Relaxed structures: P63/mmc Tc(0001) on Fm-3m CoSi2(111)

13 cells of Tc(0001) on 7 of CoSi2(111), with [52-70] along [2-31]; the film is strained by +0.8% and +0.8% in the plane and −0.4% along its normal. The learned potential PET-MAD placed the film on the substrate, for up to three pairs of terminations. DFT then relaxed up to 6 Å on each side of the interface, with the rest of the substrate held and the rest of the film rigid, and the same atoms of each slab alone.

The interface (Co28Si56Tc78), relaxed in r2SCAN+rVV10:
162
Lattice="-1.8766 9.7513 0 -7.5065 -6.5009 0 0 0 38.4" pbc="T T F"
Si -7.512 -4.333 7.624
Si -5.635 -1.082 7.624
Si -1.882 -1.083 7.624
Si -7.512 2.168 7.624
Si -3.759 2.168 7.624
Si -5.635 5.418 7.624
Si -1.882 5.418 7.624
Co -5.634 -3.252 8.242
Co -7.511 -0.002 8.242
Co -3.757 -0.002 8.242
Co -0.004 -0.002 8.242
Co -5.634 3.248 8.242
Co -1.881 3.248 8.242
Co -3.757 6.499 8.242
Si -7.51 -2.167 9.018
Si -3.757 -2.167 9.018
Si -5.634 1.083 9.018
Si -1.881 1.083 9.018
Si -7.51 4.333 9.018
Si -3.757 4.333 9.018
Si -1.881 7.584 9.018
Si -5.633 -3.249 10.542
Si -7.509 0.002 10.542
Si -3.756 0.001 10.542
Si -0.003 0.001 10.542
Si -5.633 3.252 10.542
Si -1.879 3.252 10.542
Si -3.756 6.502 10.542
Co -7.513 -2.167 11.315
Co -3.76 -2.167 11.315
Co -5.637 1.084 11.315
Co -1.883 1.084 11.315
Co -7.513 4.334 11.315
Co -3.76 4.334 11.315
Co -1.883 7.585 11.315
Si -7.51 -4.333 12.082
Si -5.633 -1.083 12.082
Si -1.88 -1.083 12.082
Si -7.51 2.168 12.082
Si -3.757 2.168 12.082
Si -5.633 5.418 12.082
Si -1.88 5.418 12.082
Si -7.493 -2.196 13.609
Si -3.76 -2.148 13.607
Si -5.632 1.084 13.621
Si -1.859 1.106 13.607
Si -7.537 4.337 13.605
Si -3.769 4.319 13.607
Si -1.855 7.575 13.609
Co -7.505 -4.333 14.445
Co -5.649 -1.091 14.39
Co -1.844 -1.049 14.368
Co -7.502 2.189 14.394
Co -3.736 2.153 14.389
Co -5.673 5.421 14.367
Co -1.856 5.375 14.371
Si -3.756 6.504 14.99
Si -7.52 0.018 15.142
Si -3.755 -0.019 15.135
Si -5.609 3.259 15.14
Si -5.649 -3.237 15.204
Si -1.877 3.229 15.205
Si -9.361 3.268 15.204
Si -5.676 -1.084 16.626
Si -1.829 -1.093 16.598
Si -3.728 2.129 16.623
Si -7.488 2.211 16.631
Si -1.897 5.391 16.601
Si -5.639 5.458 16.596
Si -7.502 -4.328 16.72
Co -3.748 6.502 17.2
Co -3.788 -0.088 17.478
Co -7.556 0.075 17.489
Co -5.537 3.261 17.488
Co -5.71 -3.127 17.673
Co -1.943 3.123 17.663
Co -9.237 3.269 17.679
Si -5.624 1.086 17.956
Si -7.701 -2.023 18.093
Si -1.913 0.852 18.073
Si -7.28 4.431 18.093
Si -3.589 -2.234 18.163
Si -3.782 4.51 18.167
Si -2.009 7.48 18.168
Tc -5.716 -0.873 19.37
Tc -3.876 1.978 19.373
Tc -7.265 2.149 19.378
Tc -3.747 6.508 19.919
Tc -3.144 -0.623 20.082
Tc -8.336 -0.21 20.09
Tc -5.381 4.075 20.094
Tc -6.314 -5.247 20.239
Tc -4.631 -3.164 20.174
Tc -7.285 -2.846 20.233
Tc -1.367 1.606 20.204
Tc -2.426 4.071 20.158
Tc -2.287 8.851 20.178
Tc -4.513 -1.409 22.06
Tc -7.14 -1.139 22.099
Tc -2.931 0.894 22.074
Tc -8.345 1.378 22.068
Tc -4.003 3.3 22.074
Tc -6.784 3.514 22.104
Tc -2.453 5.646 22.137
Tc -5.126 5.824 22.144
Tc -3.651 8.041 22.146
Tc -6.003 -3.714 22.296
Tc -0.213 0.57 22.289
Tc -5.626 1.087 22.258
Tc -1.274 3.155 22.272
Tc -4.204 1.772 24.349
Tc -6.182 -5.24 24.419
Tc -4.581 -2.939 24.383
Tc -7.372 -2.708 24.429
Tc -3.017 -0.722 24.356
Tc -5.764 -0.468 24.366
Tc -8.513 -0.245 24.354
Tc -1.466 1.499 24.422
Tc -6.924 1.985 24.369
Tc -2.65 4.025 24.39
Tc -5.353 4.261 24.358
Tc -3.752 6.511 24.412
Tc -2.138 8.719 24.385
Tc -6.056 -3.67 26.502
Tc -4.468 -1.419 26.502
Tc -7.211 -1.169 26.502
Tc -0.138 0.581 26.502
Tc -2.88 0.831 26.502
Tc -5.623 1.081 26.502
Tc -8.366 1.331 26.502
Tc -1.292 3.081 26.502
Tc -4.035 3.331 26.502
Tc -6.778 3.581 26.502
Tc -2.447 5.581 26.502
Tc -5.19 5.831 26.502
Tc -3.602 8.082 26.502
Tc -6.204 -5.246 28.702
Tc -4.616 -2.996 28.702
Tc -7.359 -2.746 28.702
Tc -3.029 -0.745 28.702
Tc -5.771 -0.495 28.702
Tc -8.514 -0.245 28.702
Tc -1.44 1.505 28.702
Tc -4.183 1.755 28.702
Tc -6.926 2.005 28.702
Tc -2.595 4.005 28.702
Tc -5.338 4.255 28.702
Tc -3.75 6.505 28.702
Tc -2.162 8.756 28.702
Tc -6.058 -3.664 30.782
Tc -4.47 -1.414 30.782
Tc -7.213 -1.164 30.782
Tc -0.14 0.587 30.782
Tc -2.882 0.837 30.782
Tc -5.625 1.087 30.782
Tc -8.368 1.337 30.782
Tc -1.295 3.087 30.782
Tc -4.037 3.337 30.782
Tc -6.78 3.587 30.782
Tc -2.449 5.587 30.782
Tc -5.192 5.837 30.782
Tc -3.604 8.088 30.782

The strained slab of P63/mmc Tc(0001) alone (Tc78), relaxed in r2SCAN+rVV10:
78
Lattice="-1.8766 9.7513 0 -7.5065 -6.5009 0 0 0 24" pbc="T T F"
Tc -6.205 -5.268 6.653
Tc -4.617 -3.018 6.653
Tc -7.36 -2.768 6.653
Tc -3.029 -0.768 6.653
Tc -5.772 -0.518 6.653
Tc -8.514 -0.268 6.653
Tc -1.441 1.482 6.653
Tc -4.184 1.733 6.653
Tc -6.927 1.983 6.653
Tc -2.596 3.983 6.653
Tc -5.339 4.233 6.653
Tc -3.751 6.483 6.653
Tc -2.163 8.733 6.653
Tc -6.066 -3.682 8.672
Tc -4.478 -1.431 8.672
Tc -7.221 -1.181 8.672
Tc -0.147 0.569 8.672
Tc -2.89 0.819 8.672
Tc -5.633 1.069 8.672
Tc -8.376 1.319 8.672
Tc -1.302 3.069 8.672
Tc -4.045 3.319 8.672
Tc -6.788 3.569 8.672
Tc -2.457 5.57 8.672
Tc -5.2 5.82 8.672
Tc -3.612 8.07 8.672
Tc -6.208 -5.262 10.971
Tc -4.62 -3.011 10.971
Tc -7.363 -2.761 10.971
Tc -3.032 -0.761 10.971
Tc -5.775 -0.511 10.971
Tc -8.518 -0.261 10.971
Tc -1.444 1.489 10.971
Tc -4.187 1.739 10.971
Tc -6.93 1.989 10.971
Tc -2.599 3.989 10.971
Tc -5.342 4.239 10.971
Tc -3.754 6.49 10.971
Tc -2.166 8.74 10.971
Tc -6.076 -3.681 13.071
Tc -4.488 -1.431 13.071
Tc -7.231 -1.181 13.071
Tc -0.157 0.569 13.071
Tc -2.9 0.819 13.071
Tc -5.643 1.069 13.071
Tc -8.386 1.319 13.071
Tc -1.312 3.069 13.071
Tc -4.055 3.32 13.071
Tc -6.798 3.569 13.071
Tc -2.467 5.57 13.071
Tc -5.21 5.82 13.071
Tc -3.622 8.07 13.071
Tc -6.224 -5.258 15.271
Tc -4.636 -3.007 15.271
Tc -7.379 -2.757 15.271
Tc -3.048 -0.757 15.271
Tc -5.791 -0.507 15.271
Tc -8.534 -0.257 15.271
Tc -1.46 1.493 15.271
Tc -4.203 1.743 15.271
Tc -6.946 1.993 15.271
Tc -2.615 3.994 15.271
Tc -5.358 4.244 15.271
Tc -3.77 6.494 15.271
Tc -2.182 8.744 15.271
Tc -6.078 -3.676 17.351
Tc -4.49 -1.425 17.351
Tc -7.233 -1.175 17.351
Tc -0.159 0.575 17.351
Tc -2.902 0.825 17.351
Tc -5.645 1.075 17.351
Tc -8.388 1.325 17.351
Tc -1.314 3.075 17.351
Tc -4.057 3.325 17.351
Tc -6.8 3.575 17.351
Tc -2.469 5.575 17.351
Tc -5.212 5.825 17.351
Tc -3.624 8.076 17.351
